Relaxed structures: Ag3Sn with Sb on 1 of 6 Sn sites

The cell and atoms relaxed within their starting symmetry. The learned potential PET-MAD chose the sites of any additives.

The crystal (Ag18SbSn5), relaxed in r2SCAN:
24
Lattice="7.0968 -0.0009 -0.0021 3.2603 6.9971 0.0142 0.5716 1.6126 9.1503" pbc="T T T"
Ag 4.548 5.106 0.271
Ag 2.323 3.191 0.531
Sb 6.449 2.899 1.013
Ag 4.157 0.997 1.262
Ag 1.305 0.671 1.797
Sn 9.375 5.797 2.052
Ag 6.436 5.522 2.548
Ag 4.161 3.61 2.798
Ag 8.407 3.299 3.335
Ag 6.133 1.375 3.603
Sn 3.184 1.11 4.073
Ag 4.173 6.211 4.324
Ag 8.385 5.899 4.852
Sn 6.111 3.998 5.09
Ag 3.167 3.724 5.578
Ag 0.908 1.813 5.833
Ag 5.115 1.506 6.368
Ag 6.126 6.593 6.64
Sn 3.19 6.316 7.112
Ag 8.01 4.422 7.346
Ag 5.117 4.1 7.871
Sn 2.843 2.211 8.137
Ag 6.997 1.912 8.6
Ag 8.007 7.032 8.885
